Relaxed structures: Fm-3m ZrO2(110) on P42/mnm GeO2(110)

3 cells of ZrO2(110) on 3 of GeO2(110), with [1-1-2] along [1-10]; the film is strained by +0.0% and −2.0% in the plane and +1.1% along its normal. The learned potential PET-MAD placed the film on the substrate, for up to three pairs of terminations. DFT then relaxed up to 6 Å on each side of the interface, with the rest of the substrate held and the rest of the film rigid, and the same atoms of each slab alone.

The interface (36 Ge, 138 O and 33 Zr atoms), relaxed in r2SCAN+rVV10:
207
Lattice="0 6.2219 0 -8.6258 0 0 0 0 51.84" pbc="T T F"
O -5.753 0.003 6.748
O -2.878 0.003 6.748
O -0.003 0.003 6.748
O -7.189 1.957 7.846
O -4.314 1.957 7.846
O -1.438 1.957 7.846
O -7.19 4.259 7.837
O -4.315 4.259 7.837
O -1.44 4.259 7.837
Ge -7.191 6.22 7.823
Ge -4.315 6.22 7.823
Ge -1.44 6.22 7.823
Ge -5.752 3.109 8.133
Ge -2.877 3.109 8.133
Ge -0.002 3.109 8.133
O -5.75 6.217 9.188
O -2.875 6.217 9.188
O 0 6.217 9.188
O -5.751 3.111 9.93
O -2.876 3.111 9.93
O -0.001 3.111 9.93
O -7.189 1.223 11.114
O -4.313 1.223 11.114
O -1.438 1.223 11.114
O -7.188 4.997 11.118
O -4.313 4.997 11.118
O -1.438 4.997 11.118
Ge -5.751 6.221 11.06
Ge -2.876 6.221 11.06
Ge 0 6.221 11.06
Ge -7.188 3.11 11.169
Ge -4.313 3.11 11.169
Ge -1.438 3.11 11.169
O -5.751 3.111 12.326
O -2.875 3.111 12.326
O 0 3.111 12.326
O -5.751 0 13.016
O -2.875 0 13.016
O 0 0 13.016
Ge -7.188 0 14.227
Ge -4.313 0 14.227
Ge -1.438 0 14.227
O -7.188 1.901 14.227
O -4.313 1.901 14.227
O -1.438 1.901 14.227
Ge -5.751 3.111 14.227
Ge -2.875 3.111 14.227
Ge 0 3.111 14.227
O -7.188 4.321 14.227
O -4.313 4.321 14.227
O -1.438 4.321 14.227
O -5.751 0 15.437
O -2.875 0 15.437
O 0 0 15.437
O -5.751 3.111 16.127
O -2.875 3.111 16.127
O 0 3.111 16.127
Ge -5.751 0 17.337
Ge -2.875 0 17.337
Ge 0 0 17.337
O -7.188 1.21 17.337
O -4.313 1.21 17.337
O -1.438 1.21 17.337
Ge -7.188 3.111 17.337
Ge -4.313 3.111 17.337
Ge -1.438 3.111 17.337
O -7.188 5.012 17.337
O -4.313 5.012 17.337
O -1.438 5.012 17.337
O -5.751 3.111 18.548
O -2.875 3.111 18.548
O 0 3.111 18.548
O -5.751 0 19.238
O -2.875 0 19.238
O 0 0 19.238
Ge -7.194 0.007 20.365
O -7.193 1.902 20.433
O -4.311 1.896 20.449
Ge -4.282 6.221 20.447
Ge -1.463 0 20.461
O -1.423 1.897 20.458
Ge -8.619 3.115 20.488
Ge -5.752 3.114 20.468
Ge -2.87 3.106 20.489
O -7.192 4.334 20.451
O -4.307 4.324 20.455
O -1.429 4.325 20.477
O -8.601 0.011 21.625
O -5.783 0.014 21.592
O -2.871 0.008 21.701
O -5.78 3.1 22.338
O -8.605 3.095 22.41
O -2.866 3.082 22.371
Ge -0.002 0.006 23.422
Ge -5.747 6.208 23.36
O -4.388 5.032 23.545
O -4.359 1.183 23.626
Ge -4.339 3.118 23.62
O -1.361 5.036 23.615
O -7.177 1.141 23.718
O -1.4 1.196 23.676
Ge -7.168 3.103 23.686
Ge -1.44 3.121 23.668
O -7.187 5.048 23.724
Ge -2.882 6.216 23.763
O -5.732 3.036 24.772
O -2.917 3.293 24.778
O -8.612 3.061 24.86
O -2.944 6.144 25.512
O -8.009 0.775 26.727
Zr -2.931 4.628 26.792
O -0.845 4.76 26.818
O -5.039 5.251 26.943
Zr -6.009 0.837 27.109
O -2.174 2.623 27.058
Zr -0.064 2.802 27.064
O -6.549 2.847 27.21
Zr -0.251 5.882 28.408
O -2.414 6 28.485
O -4.849 1.493 28.619
Zr -5.811 4.127 28.636
O -3.732 3.83 28.721
O -8.098 3.935 28.758
O -6.729 6.049 28.762
O -0.634 1.7 28.855
Zr -2.797 1.928 28.858
O -6.304 3.066 30.432
O -2.057 3.075 30.511
Zr -2.853 5.08 30.547
O -4.984 5.173 30.505
O -0.722 5.297 30.466
Zr -5.725 0.904 30.581
O -3.449 0.954 30.63
Zr -8.532 2.91 30.583
O -7.735 1.073 30.78
O -5.029 1.922 32.365
Zr -2.863 1.926 32.366
O -0.696 1.927 32.365
O -7.905 3.996 32.365
Zr -5.738 4 32.366
O -3.571 4.001 32.365
Zr -8.614 6.074 32.366
O -6.447 6.075 32.365
O -2.154 6.07 32.365
O -7.905 0.885 34.181
Zr -5.738 0.889 34.182
O -3.571 0.89 34.181
Zr -8.614 2.963 34.182
O -6.447 2.964 34.181
O -2.154 2.959 34.181
O -5.029 5.033 34.181
Zr -2.863 5.037 34.182
O -0.696 5.038 34.181
O -5.029 1.922 35.997
Zr -2.863 1.926 35.998
O -0.696 1.927 35.997
O -7.905 3.996 35.997
Zr -5.738 4 35.998
O -3.571 4.001 35.997
Zr -8.614 6.074 35.998
O -6.447 6.075 35.997
O -2.154 6.07 35.997
O -7.905 0.885 37.813
Zr -5.738 0.889 37.814
O -3.571 0.89 37.813
Zr -8.614 2.963 37.814
O -6.447 2.964 37.813
O -2.154 2.959 37.813
O -5.029 5.033 37.813
Zr -2.863 5.037 37.814
O -0.696 5.038 37.813
O -5.029 1.922 39.63
Zr -2.863 1.926 39.63
O -0.696 1.927 39.63
O -7.905 3.996 39.63
Zr -5.738 4 39.63
O -3.571 4.001 39.63
Zr -8.614 6.074 39.63
O -6.447 6.075 39.63
O -2.154 6.07 39.63
O -7.894 0.899 41.434
Zr -5.738 0.891 41.364
O -3.565 0.898 41.436
Zr -8.614 2.965 41.364
O -6.44 2.972 41.436
O -2.143 2.973 41.434
O -5.018 5.047 41.434
Zr -2.863 5.039 41.364
O -0.69 5.046 41.436
O -5.031 1.917 43.245
O -0.707 1.909 43.248
O -7.907 3.991 43.245
O -3.583 3.983 43.248
O -6.458 6.057 43.248
O -2.156 6.065 43.245
Zr -2.865 1.919 43.428
Zr -5.74 3.993 43.428
Zr -8.616 6.067 43.428
Zr -5.741 0.882 44.839
Zr -8.617 2.956 44.839
Zr -2.866 5.03 44.839
O -7.877 0.924 45.108
O -3.595 0.854 45.102
O -6.47 2.928 45.102
O -2.127 2.998 45.108
O -0.719 5.001 45.102
O -5.002 5.072 45.108

The strained slab of Fm-3m ZrO2(110) alone (66 O and 33 Zr atoms), relaxed in r2SCAN+rVV10:
99
Lattice="0 6.2219 0 -8.6258 0 0 0 0 32" pbc="T T F"
O -3.491 1.028 6.853
O -7.766 1.102 6.904
O -6.366 3.102 6.853
O -2.015 3.175 6.903
O -4.891 5.25 6.903
O -0.615 5.176 6.854
Zr -5.593 1.128 7.16
Zr -8.468 3.201 7.16
Zr -2.717 5.276 7.159
Zr -8.482 0.058 8.518
Zr -2.731 2.132 8.518
Zr -5.606 4.206 8.517
O -1.981 0.122 8.743
O -4.856 2.196 8.743
O -7.731 4.27 8.743
O -6.282 0.105 8.751
O -0.532 2.179 8.752
O -3.407 4.253 8.751
O -8.043 0.699 10.557
O -2.292 2.773 10.558
O -5.167 4.847 10.557
O -3.723 0.704 10.652
Zr -5.772 0.889 10.689
O -6.598 2.777 10.652
Zr -0.022 2.963 10.69
O -0.847 4.852 10.652
Zr -2.897 5.037 10.689
O -5.035 1.936 12.421
Zr -2.869 1.94 12.421
O -0.702 1.941 12.421
O -7.91 4.01 12.421
Zr -5.744 4.014 12.421
O -3.577 4.015 12.421
Zr -8.619 6.088 12.421
O -6.452 6.089 12.421
O -2.16 6.084 12.421
O -7.91 0.899 14.237
Zr -5.744 0.903 14.237
O -3.577 0.904 14.237
Zr -8.619 2.977 14.237
O -6.452 2.978 14.237
O -2.16 2.973 14.237
O -5.035 5.047 14.237
Zr -2.869 5.051 14.237
O -0.702 5.052 14.237
O -5.035 1.936 16.053
Zr -2.869 1.94 16.053
O -0.702 1.941 16.053
O -7.91 4.01 16.053
Zr -5.744 4.014 16.053
O -3.577 4.015 16.053
Zr -8.619 6.088 16.053
O -6.452 6.089 16.053
O -2.16 6.084 16.053
O -7.91 0.899 17.869
Zr -5.744 0.903 17.869
O -3.577 0.904 17.869
Zr -8.619 2.977 17.869
O -6.452 2.978 17.869
O -2.16 2.973 17.869
O -5.035 5.047 17.869
Zr -2.869 5.051 17.869
O -0.702 5.052 17.869
O -5.035 1.936 19.685
Zr -2.869 1.94 19.685
O -0.702 1.941 19.685
O -7.91 4.01 19.685
Zr -5.744 4.014 19.685
O -3.577 4.015 19.685
Zr -8.619 6.088 19.685
O -6.452 6.089 19.685
O -2.16 6.084 19.685
Zr -5.744 0.905 21.419
Zr -8.619 2.979 21.419
Zr -2.869 5.053 21.419
O -7.899 0.913 21.489
O -3.571 0.913 21.492
O -6.446 2.986 21.492
O -2.149 2.987 21.489
O -5.024 5.061 21.489
O -0.695 5.061 21.492
O -5.037 1.931 23.3
O -0.713 1.923 23.303
O -7.912 4.005 23.3
O -3.588 3.997 23.303
O -6.464 6.071 23.303
O -2.162 6.079 23.3
Zr -2.871 1.934 23.484
Zr -5.746 4.008 23.484
Zr -8.621 6.082 23.484
Zr -5.747 0.896 24.894
Zr -8.622 2.97 24.894
Zr -2.872 5.044 24.894
O -7.883 0.938 25.163
O -3.6 0.868 25.158
O -6.476 2.942 25.158
O -2.132 3.012 25.163
O -0.725 5.016 25.158
O -5.008 5.086 25.163
